Relaxed crystal structures

SbI3 (R-3), relaxed in r2SCAN+D3:
{"group": "R-3", "cell": {"a": 7.452, "c": 20.821}, "sites": [["Sb", "6c", 0, 0, 0.1687], ["I", "18f", 0.0077, 0.337, 0.9185]]}

SbBr3 (Pnma), relaxed in r2SCAN+D3:
{"group": "Pnma", "cell": {"a": 8.194, "b": 9.847, "c": 6.743}, "sites": [["Sb", "4c", 0.9887, 0.25, 0.0232], ["Br", "4c", 0.0701, 0.25, 0.6609], ["Br", "8d", 0.1846, 0.0654, 0.141]]}

SbCl3 (Pnma), relaxed in r2SCAN+D3:
{"group": "Pnma", "cell": {"a": 8, "b": 9.153, "c": 6.3}, "sites": [["Sb", "4c", 0.9831, 0.25, 0.0205], ["Cl", "4c", 0.0646, 0.25, 0.6589], ["Cl", "8d", 0.1785, 0.0659, 0.1312]]}

SbBr3 (R3c), relaxed in r2SCAN+D3:
{"group": "R3c", "cell": {"a": 6.972, "c": 20.547}, "sites": [["Sb", "6a", 0, 0, 0.013], ["Br", "18b", 0.6686, -0.0362, 0.2419]]}

SbAsBr6 (R3), relaxed in r2SCAN+D3:
{"group": "R3", "cell": {"a": 6.83, "c": 20.938}, "sites": [["Sb", "3a", 0, 0, 0.012], ["As", "3a", 0, 0, 0.515], ["Br", "9b", 0.3352, 0.0221, 0.0709], ["Br", "9b", 0.3267, 0.2842, 0.5677]]}

SbBr3 (P212121), relaxed in r2SCAN+D3:
{"group": "P2_12_12_1", "cell": {"a": 10.128, "b": 12.427, "c": 4.355}, "sites": [["Sb", "4a", 0.2994, 0.2847, 0.4607], ["Br", "4a", 0.296, 0.1135, 0.7772], ["Br", "4a", 0.1258, 0.3873, 0.7669], ["Br", "4a", 0.4927, 0.3655, 0.754]]}

SbBr3 (P63), relaxed in r2SCAN+D3:
{"group": "P6_3", "cell": {"a": 7.239, "c": 6.335}, "sites": [["Sb", "2b", "1/3", "2/3", 0.063], ["Br", "6c", 0.6598, 0.7277, 0.2735]]}

SbBr3 (P31c), relaxed in r2SCAN+D3:
{"group": "P31c", "cell": {"a": 7.081, "c": 13.279}, "sites": [["Sb", "2a", 0, 0, 0], ["Sb", "2b", "1/3", "2/3", 0.2519], ["Br", "6c", 0.3281, 0.0417, 0.099], ["Br", "6c", -0.0031, 0.6112, 0.3486]]}

SbAsBr6 (P31c), relaxed in r2SCAN+D3:
{"group": "P31c", "cell": {"a": 6.926, "c": 13.575}, "sites": [["Sb", "2a", 0, 0, 0], ["As", "2b", "1/3", "2/3", 0.2574], ["Br", "6c", 0.3279, 0.0228, 0.0935], ["Br", "6c", 0.0045, 0.6066, 0.339]]}

SbCl3 (R3c), relaxed in PBE+D3:
{"group": "R3c", "cell": {"a": 6.634, "c": 19.138}, "sites": [["Sb", "6a", 0, 0, 0.013], ["Cl", "18b", 0.664, -0.0435, 0.2461]]}

Sb2Br3Cl3 (R3), relaxed in PBE+D3:
{"group": "R3", "cell": {"a": 6.799, "c": 19.529}, "sites": [["Sb", "3a", 0, 0, 0.013], ["Sb", "3a", 0, 0, 0.5189], ["Br", "9b", 0.3425, 0.0352, 0.0815], ["Cl", "9b", 0.3239, 0.2919, 0.5831]]}

SbBr2Cl (Cc), relaxed in PBE+D3:
{"group": "Cc", "cell": {"a": 11.837, "b": 6.789, "c": 7.546, "beta": 119.74}, "sites": [["Sb", "4a", 0, 0.2445, 0], ["Br", "4a", 0.2168, 0.4381, 0.1956], ["Br", "4a", 0.8923, 0.3865, 0.2018], ["Cl", "4a", 0.0795, 0.9414, 0.2023]]}

SbBr3 (R3), relaxed in r2SCAN+D3:
{"group": "R3", "cell": {"a": 7.065, "c": 40.057}, "sites": [["Sb", "3a", 0, 0, 0], ["Sb", "3a", 0, 0, 0.4166], ["Sb", "3a", 0, 0, 0.8338], ["Sb", "3a", 0, 0, 0.2505], ["Br", "9b", 0.3356, 0.0527, 0.0322], ["Br", "9b", -0.0445, -0.3324, 0.4488], ["Br", "9b", 0.3301, 0.0426, 0.8664], ["Br", "9b", -0.333, -0.0504, 0.2831]]}
